Relaxed structures from a DFT study of BuPO3H2 adsorbed on hydroxylated monoclinic HfO2(-111), with 2.3 terminal OH and 2.3 bridging OH per nm²

They can include metastable forms and reference structures, such as a clean host or a free molecule. Learned potentials proposed many of the starting structures, and made any amorphous part.

A slab (C4H23Hf36O81P), relaxed in r2SCAN+rVV10 with the first 45 atoms held:
145
Lattice="11.8704 0 0 -4.9449 11.0328 0 0 0 35" pbc="T T F"
H 5.751 0.775 5.004
H 0.148 4.439 5
H 6.411 8.122 5.001
O 6.536 0.742 5.556
O 0.933 4.409 5.553
O 7.196 8.091 5.554
H 7.313 2.317 5.789
H 1.708 5.995 5.787
H -3.897 9.674 5.787
O 7.827 3.063 6.194
O 2.221 6.74 6.193
O -3.384 10.418 6.194
O 10.59 0.437 6.717
O 4.985 4.115 6.717
O -0.62 7.793 6.717
O 4.18 0.523 6.891
O -1.425 4.201 6.891
O 4.84 7.878 6.891
O 1.743 1.992 7.309
Hf 9.5 2.307 7.263
O 8.008 5.67 7.308
Hf 3.895 5.984 7.263
O 2.403 9.348 7.307
Hf -1.71 9.662 7.263
Hf 6.26 0.164 7.485
O 8.253 0.694 7.528
Hf 3.756 2.563 7.468
Hf 0.655 3.841 7.484
O 2.648 4.372 7.528
Hf -1.849 6.241 7.467
Hf 6.92 7.519 7.484
O -2.957 8.05 7.527
Hf 4.416 9.918 7.467
Hf 0.508 0.409 7.787
Hf 6.774 4.087 7.787
Hf 1.168 7.764 7.787
O 5.817 2.115 8.188
O 0.213 5.793 8.187
O 6.478 9.47 8.187
O -0.555 2.245 8.378
O 5.71 5.923 8.378
O 0.104 9.6 8.378
O 8.502 3.201 8.729
O 2.897 6.879 8.728
O -2.708 10.556 8.728
O 3.697 2.768 9.433
O -1.907 6.455 9.441
O 4.364 10.12 9.435
O 6.614 0.144 9.78
O 1.004 3.837 9.794
O 7.285 7.505 9.802
O 0.205 0.295 9.942
O 6.469 3.978 9.939
O 0.868 7.656 9.942
Hf 5.491 1.974 10.292
Hf -0.138 5.673 10.326
Hf 6.163 9.328 10.298
Hf -0.269 2.283 10.542
Hf 6.004 5.961 10.543
Hf 0.393 9.632 10.546
O 4.221 0.416 10.613
O -1.389 4.087 10.611
O 4.886 7.77 10.606
O 9.626 1.676 10.674
O 4.018 5.361 10.674
Hf 2.913 7.174 10.742
O -1.58 9.041 10.696
Hf -2.703 10.851 10.748
Hf 8.508 3.49 10.752
Hf 8.364 0.115 10.979
Hf 2.752 3.796 10.976
Hf -2.817 7.458 11.034
O 1.764 1.804 11.344
O 8.03 5.468 11.364
O 2.437 9.149 11.351
O 7.228 1.938 11.499
O 1.634 5.635 11.523
O -3.967 9.301 11.525
O 4.546 3.006 11.842
O -1.06 6.655 11.893
O 5.211 10.353 11.853
O -0.279 2.552 12.576
O 5.973 6.223 12.575
O 0.412 9.93 12.573
O 8.788 3.485 12.896
O 3.214 7.212 12.909
O -2.423 10.924 12.905
O 2.416 3.666 13.082
O -3.181 7.326 13.137
O 3.088 11.015 13.084
Hf 1.461 1.695 13.5
Hf 7.725 5.343 13.502
Hf 2.141 9.037 13.49
O 5.595 1.398 13.738
Hf 1.974 5.627 13.749
Hf 7.588 1.921 13.796
Hf 4.494 3.214 13.8
O 0.004 5.073 13.824
O 6.252 8.754 13.771
Hf -3.62 9.296 13.803
Hf 5.152 10.57 13.816
O 0.237 0.104 14.005
Hf -1.279 3.467 14.042
O 6.501 3.766 14.018
Hf -1.137 6.891 13.979
Hf 5.011 7.15 14.044
O 0.927 7.468 13.977
Hf -0.628 10.85 13.998
O -1.549 9.001 14.343
O 9.658 1.569 14.42
O 4.044 5.244 14.401
O 9.481 5.246 14.534
O 3.256 1.685 14.57
O 3.913 9.022 14.579
O 0.407 2.7 15.115
O 6.677 6.382 15.106
O 1.05 10.074 15.149
H 0.923 3.42 15.535
H 7.205 7.129 15.496
H 1.58 10.858 15.495
O 7.285 1.285 15.718
O -3.855 8.664 15.726
O 1.826 5.091 15.797
H 2.734 4.935 16.087
O -0.922 6.9 16.079
H -3.033 8.576 16.217
H 8.062 1.257 16.282
H 0.466 9.32 16.466
H 1.365 5.994 16.794
H 8.963 5.978 16.939
H 7.616 3.91 17.026
H 9.341 3.526 17.131
P -0.233 7.423 17.317
O -0.005 8.966 17.285
O 1.114 6.698 17.54
C 8.507 4.018 17.648
C 8.83 5.483 17.901
H -0.993 5.006 18.391
H 7.983 5.973 18.394
H 8.338 3.468 18.578
C -1.784 5.675 18.75
C -1.265 7.125 18.744
H -2.094 7.839 18.738
H -0.657 7.344 19.625
H -1.985 5.372 19.781

A slab (C4H23Hf36O81P), relaxed in r2SCAN+rVV10 with the first 45 atoms held:
145
Lattice="11.8704 0 0 -4.9449 11.0328 0 0 0 35" pbc="T T F"
H 5.751 0.775 5.004
H 0.148 4.439 5
H 6.411 8.122 5.001
O 6.536 0.742 5.556
O 0.933 4.409 5.553
O 7.196 8.091 5.554
H 7.313 2.317 5.789
H 1.708 5.995 5.787
H -3.897 9.674 5.787
O 7.827 3.063 6.194
O 2.221 6.74 6.193
O -3.384 10.418 6.194
O 10.59 0.437 6.717
O 4.985 4.115 6.717
O -0.62 7.793 6.717
O 4.18 0.523 6.891
O -1.425 4.201 6.891
O 4.84 7.878 6.891
O 1.743 1.992 7.309
Hf 9.5 2.307 7.263
O 8.008 5.67 7.308
Hf 3.895 5.984 7.263
O 2.403 9.348 7.307
Hf -1.71 9.662 7.263
Hf 6.26 0.164 7.485
O 8.253 0.694 7.528
Hf 3.756 2.563 7.468
Hf 0.655 3.841 7.484
O 2.648 4.372 7.528
Hf -1.849 6.241 7.467
Hf 6.92 7.519 7.484
O -2.957 8.05 7.527
Hf 4.416 9.918 7.467
Hf 0.508 0.409 7.787
Hf 6.774 4.087 7.787
Hf 1.168 7.764 7.787
O 5.817 2.115 8.188
O 0.213 5.793 8.187
O 6.478 9.47 8.187
O -0.555 2.245 8.378
O 5.71 5.923 8.378
O 0.104 9.6 8.378
O 8.502 3.201 8.729
O 2.897 6.879 8.728
O -2.708 10.556 8.728
O 3.697 2.768 9.433
O -1.907 6.455 9.441
O 4.364 10.12 9.435
O 6.614 0.144 9.78
O 1.004 3.837 9.795
O 7.285 7.504 9.802
O 0.205 0.295 9.942
O 6.469 3.977 9.939
O 0.868 7.656 9.942
Hf 5.491 1.974 10.292
Hf -0.138 5.673 10.326
Hf 6.163 9.327 10.298
Hf -0.269 2.283 10.543
Hf 6.004 5.96 10.544
Hf 0.393 9.632 10.547
O 4.221 0.415 10.613
O -1.389 4.087 10.611
O 4.887 7.77 10.605
O 9.626 1.675 10.675
O 4.019 5.36 10.674
Hf 2.913 7.174 10.742
O -1.579 9.041 10.697
Hf -2.703 10.851 10.748
Hf 8.508 3.489 10.752
Hf 8.365 0.115 10.979
Hf 2.752 3.796 10.977
Hf -2.817 7.458 11.034
O 1.764 1.804 11.344
O 8.03 5.467 11.365
O 2.438 9.148 11.351
O 7.228 1.938 11.499
O 1.634 5.635 11.523
O -3.967 9.301 11.525
O 4.546 3.005 11.842
O -1.059 6.655 11.892
O 5.211 10.352 11.853
O -0.279 2.552 12.577
O 5.974 6.223 12.576
O 0.413 9.93 12.573
O 8.789 3.485 12.897
O 3.215 7.212 12.909
O -2.423 10.923 12.905
O 2.416 3.665 13.082
O -3.181 7.326 13.137
O 3.089 11.014 13.083
Hf 1.461 1.694 13.5
Hf 7.725 5.343 13.502
Hf 2.142 9.036 13.491
O 5.596 1.398 13.739
Hf 1.975 5.626 13.749
Hf 7.588 1.921 13.795
Hf 4.495 3.214 13.8
O 0.005 5.072 13.824
O 6.253 8.753 13.773
Hf -3.62 9.295 13.804
Hf 5.152 10.569 13.816
O 0.237 0.104 14.005
Hf -1.279 3.467 14.043
O 6.502 3.765 14.018
Hf -1.136 6.891 13.978
Hf 5.012 7.149 14.045
O 0.927 7.468 13.975
Hf -0.627 10.849 13.999
O -1.548 9.001 14.343
O 9.658 1.568 14.42
O 4.045 5.243 14.4
O 9.482 5.247 14.533
O 3.256 1.685 14.57
O 3.913 9.021 14.579
O 0.407 2.7 15.115
O 6.677 6.381 15.107
O 1.051 10.073 15.149
H 0.924 3.418 15.535
H 7.205 7.128 15.497
H 1.582 10.857 15.493
O 7.287 1.28 15.716
O -3.854 8.667 15.729
O 1.827 5.088 15.798
H 2.735 4.93 16.086
O -0.914 6.896 16.076
H -3.032 8.582 16.221
H 8.067 1.251 16.277
H 0.461 9.322 16.468
H 1.374 5.998 16.79
H 8.975 5.954 16.941
H 7.671 3.861 17.007
H 9.402 3.505 17.106
P -0.228 7.421 17.314
O -0.012 8.967 17.285
O 1.126 6.708 17.533
C 8.561 3.977 17.629
C 8.859 5.444 17.899
H -0.955 4.995 18.375
H 8.006 5.912 18.403
H 8.404 3.412 18.552
C -1.754 5.651 18.741
C -1.257 7.109 18.74
H -2.096 7.811 18.73
H -0.655 7.337 19.622
H -1.943 5.34 19.773

A slab (C4H23Hf36O81P), relaxed in r2SCAN+rVV10 with the first 45 atoms held:
145
Lattice="11.8704 0 0 -4.9449 11.0328 0 0 0 35" pbc="T T F"
H 5.751 0.775 5.004
H 0.148 4.439 5
H 6.411 8.122 5.001
O 6.536 0.742 5.556
O 0.933 4.409 5.553
O 7.196 8.091 5.554
H 7.313 2.317 5.789
H 1.708 5.995 5.787
H -3.897 9.674 5.787
O 7.827 3.063 6.194
O 2.221 6.74 6.193
O -3.384 10.418 6.194
O 10.59 0.437 6.717
O 4.985 4.115 6.717
O -0.62 7.793 6.717
O 4.18 0.523 6.891
O -1.425 4.201 6.891
O 4.84 7.878 6.891
O 1.743 1.992 7.309
Hf 9.5 2.307 7.263
O 8.008 5.67 7.308
Hf 3.895 5.984 7.263
O 2.403 9.348 7.307
Hf -1.71 9.662 7.263
Hf 6.26 0.164 7.485
O 8.253 0.694 7.528
Hf 3.756 2.563 7.468
Hf 0.655 3.841 7.484
O 2.648 4.372 7.528
Hf -1.849 6.241 7.467
Hf 6.92 7.519 7.484
O -2.957 8.05 7.527
Hf 4.416 9.918 7.467
Hf 0.508 0.409 7.787
Hf 6.774 4.087 7.787
Hf 1.168 7.764 7.787
O 5.817 2.115 8.188
O 0.213 5.793 8.187
O 6.478 9.47 8.187
O -0.555 2.245 8.378
O 5.71 5.923 8.378
O 0.104 9.6 8.378
O 8.502 3.201 8.729
O 2.897 6.879 8.728
O -2.708 10.556 8.728
O 3.697 2.768 9.433
O -1.907 6.455 9.441
O 4.364 10.12 9.434
O 6.613 0.144 9.781
O 1.004 3.838 9.794
O 7.285 7.505 9.802
O 0.205 0.296 9.942
O 6.469 3.978 9.939
O 0.868 7.657 9.942
Hf 5.491 1.974 10.291
Hf -0.138 5.673 10.325
Hf 6.163 9.328 10.298
Hf -0.27 2.284 10.544
Hf 6.004 5.96 10.544
Hf 0.392 9.633 10.547
O 4.221 0.416 10.611
O -1.389 4.087 10.608
O 4.886 7.77 10.604
O 9.626 1.676 10.677
O 4.018 5.361 10.675
Hf 2.913 7.176 10.742
O -1.579 9.042 10.698
Hf -2.703 10.852 10.747
Hf 8.508 3.49 10.752
Hf 8.364 0.115 10.98
Hf 2.752 3.796 10.976
Hf -2.818 7.458 11.033
O 1.762 1.805 11.343
O 8.03 5.467 11.364
O 2.437 9.149 11.352
O 7.228 1.939 11.499
O 1.633 5.635 11.524
O -3.967 9.302 11.525
O 4.545 3.004 11.842
O -1.06 6.652 11.89
O 5.21 10.352 11.852
O -0.278 2.559 12.579
O 5.973 6.224 12.575
O 0.414 9.935 12.574
O 8.792 3.487 12.898
O 3.214 7.214 12.908
O -2.423 10.928 12.903
O 2.416 3.666 13.081
O -3.181 7.326 13.136
O 3.087 11.014 13.084
Hf 1.461 1.696 13.5
Hf 7.726 5.344 13.503
Hf 2.14 9.038 13.493
O 5.596 1.4 13.742
Hf 1.974 5.628 13.742
Hf 7.589 1.922 13.796
Hf 4.495 3.215 13.8
O 0.003 5.074 13.834
O 6.252 8.754 13.771
Hf -3.62 9.298 13.799
Hf 5.151 10.569 13.815
O 0.237 0.105 14.004
O 6.502 3.768 14.013
Hf -1.14 6.892 13.976
Hf 5.012 7.151 14.045
O 0.925 7.468 13.969
Hf -0.628 10.852 14
Hf -1.28 3.466 14.051
O -1.551 9.005 14.332
O 9.66 1.565 14.415
O 4.043 5.245 14.399
O 9.479 5.247 14.542
O 3.256 1.687 14.57
O 3.912 9.022 14.579
O 0.408 2.695 15.12
O 6.678 6.385 15.105
O 1.044 10.075 15.157
H 0.926 3.413 15.539
H 7.209 7.134 15.49
H 1.576 10.856 15.499
O 7.293 1.298 15.721
O -3.85 8.664 15.724
O 1.831 5.085 15.796
H 2.74 4.925 16.079
O -0.924 6.937 16.066
H -3.022 8.571 16.206
H 8.077 1.266 16.276
H 0.446 9.335 16.522
H 1.402 6.008 16.745
H 8.937 3.742 16.782
H -0.675 4.715 17.293
P -0.217 7.419 17.309
O -0.033 8.972 17.328
H 10.085 2.513 17.36
O 1.162 6.749 17.476
C 9.531 3.412 17.642
H 9.059 6.052 17.588
C -1.398 4.523 18.092
H 8.821 3.14 18.427
C -2.152 5.809 18.426
C -1.259 7.027 18.716
H -1.873 7.904 18.936
H -0.813 4.195 18.959
H 9.075 5.637 19.294
H -0.612 6.857 19.581

A slab (C4H23Hf36O81P), relaxed in r2SCAN+rVV10 with the first 45 atoms held:
145
Lattice="11.8704 0 0 -4.9449 11.0328 0 0 0 35" pbc="T T F"
H 5.751 0.775 5.004
H 0.148 4.439 5
H 6.411 8.122 5.001
O 6.536 0.742 5.556
O 0.933 4.409 5.553
O 7.196 8.091 5.554
H 7.313 2.317 5.789
H 1.708 5.995 5.787
H -3.897 9.674 5.787
O 7.827 3.063 6.194
O 2.221 6.74 6.193
O -3.384 10.418 6.194
O 10.59 0.437 6.717
O 4.985 4.115 6.717
O -0.62 7.793 6.717
O 4.18 0.523 6.891
O -1.425 4.201 6.891
O 4.84 7.878 6.891
O 1.743 1.992 7.309
Hf 9.5 2.307 7.263
O 8.008 5.67 7.308
Hf 3.895 5.984 7.263
O 2.403 9.348 7.307
Hf -1.71 9.662 7.263
Hf 6.26 0.164 7.485
O 8.253 0.694 7.528
Hf 3.756 2.563 7.468
Hf 0.655 3.841 7.484
O 2.648 4.372 7.528
Hf -1.849 6.241 7.467
Hf 6.92 7.519 7.484
O -2.957 8.05 7.527
Hf 4.416 9.918 7.467
Hf 0.508 0.409 7.787
Hf 6.774 4.087 7.787
Hf 1.168 7.764 7.787
O 5.817 2.115 8.188
O 0.213 5.793 8.187
O 6.478 9.47 8.187
O -0.555 2.245 8.378
O 5.71 5.923 8.378
O 0.104 9.6 8.378
O 8.502 3.201 8.729
O 2.897 6.879 8.728
O -2.708 10.556 8.728
O 3.701 2.769 9.431
O -1.905 6.445 9.44
O 4.362 10.124 9.433
O 6.617 0.146 9.779
O 1.003 3.843 9.808
O 7.281 7.504 9.797
O 0.203 0.301 9.945
O 6.464 3.974 9.936
O 0.868 7.653 9.943
Hf 5.497 1.974 10.291
Hf -0.138 5.667 10.322
Hf 6.162 9.337 10.294
Hf 5.993 5.958 10.533
Hf 0.394 9.635 10.544
O 4.224 0.413 10.597
Hf -0.27 2.288 10.592
O -1.388 4.085 10.617
O 4.884 7.772 10.593
O 9.63 1.675 10.686
O 4.011 5.361 10.669
Hf 2.916 7.188 10.735
O -1.577 9.033 10.685
Hf -2.698 10.849 10.742
Hf 8.517 3.48 10.758
Hf 8.363 0.116 10.982
Hf 2.76 3.786 10.97
Hf -2.826 7.469 11.011
O 1.78 1.796 11.329
O 8.016 5.463 11.344
O 2.434 9.155 11.348
O 7.234 1.943 11.499
O 1.637 5.643 11.533
O -3.971 9.312 11.509
O 4.548 2.998 11.843
O 5.21 10.35 11.849
O -1.068 6.641 11.894
O -0.256 2.556 12.626
O 5.937 6.21 12.575
O 0.394 9.932 12.565
O 8.805 3.491 12.935
O 3.227 7.215 12.901
O -2.404 10.887 12.903
O 2.425 3.658 13.075
O -3.2 7.353 13.083
O 3.088 11.016 13.082
Hf 7.697 5.34 13.443
Hf 1.475 1.663 13.474
Hf 2.132 9.055 13.497
O 5.605 1.397 13.744
Hf 1.988 5.637 13.677
Hf 7.602 1.923 13.809
Hf 4.488 3.198 13.804
O 6.247 8.726 13.759
Hf -3.62 9.28 13.79
Hf 5.153 10.564 13.811
O 0.037 5.057 13.866
Hf -1.125 6.912 13.937
O 0.896 7.476 13.877
O 0.249 0.068 14.011
O 6.488 3.776 14.007
Hf -0.598 10.834 14.031
Hf 4.995 7.144 14.058
Hf -1.279 3.497 14.194
O 9.673 1.532 14.419
O 3.971 5.227 14.435
O 9.442 5.351 14.443
O -1.556 8.958 14.402
O 3.275 1.65 14.569
O 3.916 9.013 14.579
O 0.537 2.634 15.076
O 6.707 6.382 15.115
O 1.08 10.068 15.096
H 7.194 7.205 15.432
H 1.596 10.809 15.505
O 7.309 1.365 15.745
O 7.972 8.634 15.717
H 0.423 2.24 15.943
O 1.82 5.98 15.877
H 0.872 6.171 16.13
O -0.786 6.458 16.175
H -3.102 8.521 16.243
H 8.108 1.353 16.279
O -1.388 3.941 16.323
H 8.225 5.723 16.402
H 2.191 5.331 16.483
P -1.543 5.34 16.917
O 8.815 5.732 17.175
H 0.852 4.213 18.113
H 1.076 5.946 18.386
C -0.956 5.28 18.612
C 0.548 5.057 18.747
H -1.51 4.468 19.093
H -1.255 6.21 19.102
H 2.833 3.762 19.685
H 3.021 5.494 19.962
C 0.984 4.782 20.181
C 2.491 4.6 20.298
H 0.469 3.889 20.548
H 0.657 5.611 20.818
H 2.793 4.402 21.327

A slab (C4H23Hf36O81P), relaxed in r2SCAN+rVV10 with the first 45 atoms held:
145
Lattice="11.8704 0 0 -4.9449 11.0328 0 0 0 35" pbc="T T F"
H 5.751 0.775 5.004
H 0.148 4.439 5
H 6.411 8.122 5.001
O 6.536 0.742 5.556
O 0.933 4.409 5.553
O 7.196 8.091 5.554
H 7.313 2.317 5.789
H 1.708 5.995 5.787
H -3.897 9.674 5.787
O 7.827 3.063 6.194
O 2.221 6.74 6.193
O -3.384 10.418 6.194
O 10.59 0.437 6.717
O 4.985 4.115 6.717
O -0.62 7.793 6.717
O 4.18 0.523 6.891
O -1.425 4.201 6.891
O 4.84 7.878 6.891
O 1.743 1.992 7.309
Hf 9.5 2.307 7.263
O 8.008 5.67 7.308
Hf 3.895 5.984 7.263
O 2.403 9.348 7.307
Hf -1.71 9.662 7.263
Hf 6.26 0.164 7.485
O 8.253 0.694 7.528
Hf 3.756 2.563 7.468
Hf 0.655 3.841 7.484
O 2.648 4.372 7.528
Hf -1.849 6.241 7.467
Hf 6.92 7.519 7.484
O -2.957 8.05 7.527
Hf 4.416 9.918 7.467
Hf 0.508 0.409 7.787
Hf 6.774 4.087 7.787
Hf 1.168 7.764 7.787
O 5.817 2.115 8.188
O 0.213 5.793 8.187
O 6.478 9.47 8.187
O -0.555 2.245 8.378
O 5.71 5.923 8.378
O 0.104 9.6 8.378
O 8.502 3.201 8.729
O 2.897 6.879 8.728
O -2.708 10.556 8.728
O 3.698 2.789 9.438
O -1.899 6.459 9.44
O 4.37 10.133 9.431
O 6.612 0.157 9.783
O 1.017 3.837 9.811
O 7.287 7.506 9.795
O 0.207 0.297 9.944
O 6.468 3.981 9.943
O 0.867 7.653 9.948
Hf 5.471 1.99 10.312
Hf -0.127 5.669 10.329
Hf 6.164 9.327 10.296
Hf -0.263 2.289 10.542
Hf 6.003 5.965 10.545
Hf 0.391 9.642 10.537
O 4.209 0.412 10.578
O -1.386 4.085 10.588
O 4.88 7.773 10.576
O 9.629 1.681 10.676
Hf 8.511 3.499 10.743
O 4.025 5.359 10.698
Hf 2.914 7.172 10.736
O -1.575 9.034 10.706
Hf -2.704 10.843 10.747
Hf 8.366 0.126 10.965
Hf 2.773 3.785 11.02
Hf -2.818 7.456 11.025
O 2.443 9.161 11.324
O 1.767 1.797 11.354
O 8.031 5.476 11.351
O 7.232 1.951 11.503
O 1.644 5.634 11.542
O -3.974 9.294 11.525
O 4.517 2.956 11.885
O -1.081 6.608 11.9
O 5.203 10.341 11.855
O -0.277 2.559 12.58
O 5.997 6.294 12.568
O 0.423 9.995 12.554
O 8.833 3.509 12.878
O 3.234 7.241 12.893
O -2.416 10.892 12.894
O 8.031 0.005 13.078
O -3.17 7.339 13.135
O 2.403 3.667 13.15
Hf 2.155 9.065 13.435
Hf 1.468 1.671 13.487
Hf 7.739 5.365 13.478
Hf 7.591 1.959 13.743
Hf 1.996 5.675 13.746
O 5.605 1.4 13.82
O 6.508 3.798 13.838
O 0.887 7.524 13.775
O 6.254 8.762 13.809
Hf -3.621 9.287 13.815
Hf 5.152 10.578 13.814
Hf 4.465 3.218 13.918
O 0.041 5.06 13.873
O 0.237 0.097 13.993
Hf -1.27 3.483 14.038
Hf -1.128 6.902 13.975
Hf 5.004 7.162 14.049
Hf -0.629 10.848 14.008
O 9.628 1.58 14.427
O 4.025 5.266 14.376
O -1.541 8.992 14.383
O 3.218 1.617 14.574
O 9.486 5.259 14.555
O 3.906 9.041 14.566
O 0.374 2.622 15.13
O 6.658 6.343 15.12
O 1.081 10.053 15.145
H 7.191 7.082 15.517
H 1.578 10.818 15.507
H 0.885 3.201 15.703
O -3.85 8.636 15.735
O 7.247 1.619 15.781
O 1.822 5.954 15.833
O -0.579 6.812 16.041
H 5.934 2.595 16.149
O 5.128 3.192 16.109
H -3.034 8.554 16.239
H 8.042 1.61 16.322
H 5.46 4.087 16.268
H 1.176 8.871 16.313
P 0.801 6.738 16.672
O 1.346 8.17 17.005
H -0.511 4.341 17.39
H 1.193 3.938 17.613
C 0.337 4.439 18.08
C 0.674 5.92 18.256
H 10.694 2.146 18.469
H 0.519 1.732 18.694
H 1.616 6.05 18.794
H -0.106 6.434 18.823
C -0.327 2.254 19.148
C -0.002 3.723 19.38
H -0.852 4.225 19.855
H -0.576 1.744 20.079
H 0.839 3.817 20.075

The free adsorbate (C4H11O3P), relaxed in r2SCAN+rVV10:
19
C4H11O3P
C -1.819 -2.144 -0.043
C -1.295 -0.717 -0.124
C -0.178 -0.461 0.883
C 0.37 0.968 0.853
P 1.309 1.374 -0.617
O 0.659 1.327 -1.933
O 1.889 2.821 -0.246
O 2.562 0.384 -0.489
H -1.026 -2.864 -0.257
H -2.206 -2.367 0.955
H -2.623 -2.314 -0.759
H -2.111 -0.01 0.062
H -0.934 -0.503 -1.133
H -0.552 -0.662 1.892
H 0.641 -1.168 0.716
H -0.439 1.701 0.92
H 1.037 1.152 1.7
H 1.869 3.395 -1.021
H 2.849 0.089 -1.36
